Relaxed structures: P63/mmc Mg(0001) on R3m InSe(0001)

12 cells of Mg(0001) on 7 of InSe(0001), with [1-100] along [41-50]; the film is strained by −2.2% and −2.2% in the plane and +1.2% along its normal. The learned potential PET-MAD placed the film on the substrate, for up to three pairs of terminations. DFT then relaxed up to 6 Å on each side of the interface, with the rest of the substrate held and the rest of the film rigid, and the same atoms of each slab alone.

The interface (In42Mg60Se42), relaxed in r2SCAN+rVV10:
144
Lattice="-2.011 10.4495 0 -8.044 -6.9663 0 0 0 50.4" pbc="T T F"
Se -8.039 -6.96 7.378
Se -6.028 -3.477 7.378
Se -8.039 0.006 7.378
Se -4.017 0.006 7.378
Se -6.028 3.489 7.378
Se -2.006 3.489 7.378
Se -4.017 6.972 7.378
In -8.039 -4.638 8.651
In -6.028 -1.155 8.651
In -2.006 -1.155 8.651
In -8.039 2.328 8.651
In -4.017 2.328 8.651
In -6.028 5.812 8.651
In -2.006 5.812 8.651
In -8.044 -4.644 11.447
In -6.033 -1.161 11.447
In -2.011 -1.161 11.447
In -8.044 2.322 11.447
In -4.022 2.322 11.447
In -6.033 5.805 11.447
In -2.011 5.805 11.447
Se -6.033 -3.483 12.717
Se -8.044 0 12.717
Se -4.022 0 12.717
Se 0 0 12.717
Se -6.033 3.483 12.717
Se -2.011 3.483 12.717
Se -4.022 6.966 12.717
Se -8.044 -4.644 15.822
Se -6.033 -1.161 15.822
Se -2.011 -1.161 15.822
Se -8.044 2.322 15.822
Se -4.022 2.322 15.822
Se -6.033 5.805 15.822
Se -2.011 5.805 15.822
In -8.044 -2.322 17.091
In -4.022 -2.322 17.091
In -6.033 1.161 17.091
In -2.011 1.161 17.091
In -8.044 4.644 17.091
In -4.022 4.644 17.091
In -2.011 8.127 17.091
In -8.044 -2.322 19.879
In -4.022 -2.322 19.879
In -6.033 1.161 19.879
In -2.011 1.161 19.879
In -8.044 4.644 19.879
In -4.022 4.644 19.879
In -2.011 8.127 19.879
Se -8.044 -4.644 21.15
Se -6.033 -1.161 21.15
Se -2.011 -1.161 21.15
Se -8.044 2.322 21.15
Se -4.022 2.322 21.15
Se -6.033 5.805 21.15
Se -2.011 5.805 21.15
Se -8.044 -2.322 24.254
Se -4.022 -2.322 24.254
Se -6.033 1.161 24.254
Se -2.011 1.161 24.254
Se -8.044 4.644 24.254
Se -4.022 4.644 24.254
Se -2.011 8.127 24.254
In -6.029 -3.485 25.517
In -8.044 0.001 25.504
In -4.021 0 25.5
In -0.003 -0.001 25.519
In -6.031 3.483 25.504
In -2.009 3.487 25.517
In -4.021 6.966 25.521
In -6.016 -3.493 28.31
In -8.044 -0.031 28.276
In -3.977 -0.025 28.269
In -10.018 3.455 28.314
In -6.016 3.495 28.278
In -2.002 3.461 28.309
In -3.992 6.947 28.315
Se -6.012 1.144 29.537
Se -8.021 -2.327 29.634
Se -4 -2.32 29.628
Se -2.004 1.144 29.63
Se -8.018 4.62 29.645
Se -4.018 4.619 29.645
Se -1.978 8.099 29.653
Mg -5.989 1.065 32.396
Mg -7.007 -1.85 32.512
Mg -3.985 -1.283 32.485
Mg -9.022 0.501 32.531
Mg -2.956 1.639 32.503
Mg -7.998 3.402 32.529
Mg -4.961 3.975 32.512
Mg -4.982 -4.173 32.634
Mg -7.997 -4.743 32.685
Mg -0.972 -0.673 32.654
Mg -1.958 4.555 32.658
Mg -3.982 6.872 32.681
Mg -5.308 -2.42 35.243
Mg -7.316 -0.094 35.222
Mg -4.314 0.483 35.213
Mg -6.315 2.791 35.221
Mg -3.301 3.383 35.248
Mg -6.315 -5.339 35.273
Mg -8.317 -2.991 35.274
Mg -2.308 -1.836 35.281
Mg -1.306 1.068 35.278
Mg -9.337 2.221 35.261
Mg -5.304 5.691 35.273
Mg -2.286 6.298 35.281
Mg -8.003 -4.74 37.893
Mg -4.986 -4.16 37.893
Mg -6.997 -1.838 37.893
Mg -3.981 -1.257 37.893
Mg -0.964 -0.677 37.893
Mg -9.008 0.485 37.893
Mg -5.992 1.065 37.893
Mg -2.975 1.645 37.893
Mg -8.003 3.387 37.893
Mg -4.986 3.968 37.893
Mg -1.97 4.548 37.893
Mg -3.981 6.87 37.893
Mg -6.325 -5.322 40.514
Mg -8.336 -3 40.514
Mg -5.319 -2.419 40.514
Mg -2.303 -1.839 40.514
Mg -7.33 -0.097 40.514
Mg -4.314 0.484 40.514
Mg -1.297 1.064 40.514
Mg -9.341 2.225 40.514
Mg -6.325 2.806 40.514
Mg -3.308 3.386 40.514
Mg -5.319 5.708 40.514
Mg -2.303 6.289 40.514
Mg -8.002 -4.74 43.158
Mg -4.986 -4.16 43.158
Mg -6.997 -1.838 43.158
Mg -3.98 -1.257 43.158
Mg -0.964 -0.677 43.158
Mg -9.008 0.485 43.158
Mg -5.991 1.065 43.158
Mg -2.975 1.646 43.158
Mg -8.002 3.387 43.158
Mg -4.986 3.968 43.158
Mg -1.969 4.548 43.158
Mg -3.98 6.87 43.158

The strained slab of P63/mmc Mg(0001) alone (Mg60), relaxed in r2SCAN+rVV10:
60
Lattice="-2.011 10.4495 0 -8.044 -6.9663 0 0 0 24" pbc="T T F"
Mg -7.999 -4.748 6.741
Mg -4.979 -4.163 6.739
Mg -6.993 -1.844 6.74
Mg -3.977 -1.261 6.741
Mg -0.961 -0.681 6.738
Mg -9.006 0.482 6.737
Mg -5.986 1.06 6.749
Mg -2.971 1.641 6.74
Mg -7.998 3.382 6.738
Mg -4.981 3.962 6.742
Mg -1.965 4.542 6.745
Mg -3.977 6.865 6.742
Mg -6.314 -5.324 9.384
Mg -8.329 -3.005 9.385
Mg -5.315 -2.423 9.383
Mg -2.295 -1.84 9.385
Mg -7.326 -0.101 9.388
Mg -4.31 0.482 9.384
Mg -1.294 1.062 9.384
Mg -9.335 2.227 9.383
Mg -6.321 2.802 9.385
Mg -3.303 3.385 9.385
Mg -5.31 5.707 9.384
Mg -2.292 6.289 9.386
Mg -7.995 -4.746 11.998
Mg -4.979 -4.165 11.998
Mg -6.99 -1.843 11.998
Mg -3.973 -1.263 11.998
Mg -0.957 -0.682 11.998
Mg -9.001 0.479 11.998
Mg -5.984 1.059 11.998
Mg -2.968 1.64 11.998
Mg -7.995 3.381 11.998
Mg -4.979 3.962 11.998
Mg -1.962 4.543 11.998
Mg -3.973 6.865 11.998
Mg -6.318 -5.327 14.619
Mg -8.329 -3.005 14.619
Mg -5.312 -2.425 14.619
Mg -2.296 -1.844 14.619
Mg -7.323 -0.103 14.619
Mg -4.307 0.478 14.619
Mg -1.29 1.058 14.619
Mg -9.334 2.22 14.619
Mg -6.318 2.8 14.619
Mg -3.301 3.381 14.619
Mg -5.312 5.703 14.619
Mg -2.296 6.283 14.619
Mg -7.995 -4.746 17.263
Mg -4.978 -4.165 17.263
Mg -6.989 -1.843 17.263
Mg -3.973 -1.263 17.263
Mg -0.956 -0.682 17.263
Mg -9 0.479 17.263
Mg -5.984 1.059 17.263
Mg -2.967 1.64 17.263
Mg -7.995 3.381 17.263
Mg -4.978 3.962 17.263
Mg -1.962 4.542 17.263
Mg -3.973 6.865 17.263
